Relaxed point defects in PrIr2Si (I41/amd)

Each is one defect in a periodic cell, named by the atoms that it adds and removes. Nearby atoms may have rearranged, and its site needn't be the most stable one. Unless it was free, the lattice is the bulk crystal's, which may come from another functional.

One Pr vacancy (Ir40Pr19Si20), relaxed in r2SCAN:
79
Lattice="8.2733 4.1366 0 4.1366 -8.2733 0 18.6148 -10.3416 -17.5006" pbc="T T T"
Ir 20.695 -15.519 -16.772
Ir 24.804 -15.509 -16.767
Ir 20.675 -11.371 -16.772
Ir 24.821 -11.376 -16.759
Ir 24.838 -7.244 -16.767
Pr 22.741 -13.451 -15.763
Pr 26.905 -13.464 -15.775
Pr 22.735 -9.288 -15.775
Pr 26.901 -9.302 -15.763
Si 20.714 -15.541 -14.405
Si 24.821 -11.376 -14.388
Si 20.655 -11.348 -14.405
Si 20.652 -7.264 -14.401
Si 24.854 -7.213 -14.402
Ir 20.685 -13.444 -13.155
Ir 22.753 -7.239 -13.156
Ir 18.624 -15.507 -13.149
Ir 18.618 -11.365 -13.132
Ir 22.745 -11.381 -13.15
Ir 16.56 -9.307 -13.135
Ir 20.673 -9.307 -13.136
Ir 24.816 -9.3 -13.148
Ir 18.616 -7.25 -13.131
Ir 20.69 -5.178 -13.147
Si 18.617 -13.431 -11.899
Si 14.494 -9.308 -11.9
Si 18.616 -9.308 -11.872
Si 22.738 -9.308 -11.901
Si 18.615 -5.184 -11.898
Pr 16.543 -11.375 -10.509
Pr 20.684 -11.377 -10.511
Pr 12.41 -7.238 -10.527
Pr 16.545 -7.238 -10.511
Pr 20.686 -7.24 -10.51
Ir 14.476 -13.446 -9.507
Ir 14.475 -9.307 -9.506
Ir 18.612 -9.308 -9.485
Ir 14.475 -5.168 -9.504
Ir 18.614 -5.175 -9.504
Ir 12.413 -9.306 -8.014
Ir 16.544 -9.306 -8.006
Ir 12.412 -5.171 -8.012
Ir 16.549 -5.17 -8.016
Ir 16.554 -1.034 -8.008
Pr 10.343 -7.239 -6.994
Pr 14.478 -7.239 -6.992
Pr 18.616 -7.238 -6.992
Pr 10.345 -3.102 -6.991
Pr 14.474 -3.103 -6.991
Si 12.41 -9.308 -5.624
Si 8.273 -5.171 -5.621
Si 12.407 -5.168 -5.621
Si 16.544 -5.168 -5.624
Si 12.409 -1.036 -5.617
Ir 10.34 -9.307 -4.368
Ir 8.272 -7.238 -4.362
Ir 12.408 -7.239 -4.367
Ir 6.205 -5.171 -4.359
Ir 10.34 -5.17 -4.359
Ir 14.477 -5.167 -4.363
Ir 8.272 -3.104 -4.362
Ir 12.408 -3.103 -4.357
Ir 10.339 -1.038 -4.361
Ir 12.408 1.036 -4.366
Si 6.207 -7.235 -3.089
Si 10.344 -7.242 -3.103
Si 6.201 -3.099 -3.103
Si 10.337 -3.107 -3.088
Si 10.34 1.035 -3.105
Pr 4.134 -5.18 -1.719
Pr 8.272 -5.171 -1.699
Pr 12.411 -5.16 -1.717
Pr 4.117 -1.017 -1.717
Pr 8.291 -1.05 -1.718
Ir 6.157 -7.235 -0.711
Ir 6.21 -3.102 -0.728
Ir 10.386 -3.106 -0.711
Ir 6.199 1.036 -0.728
Ir 10.34 1.034 -0.734
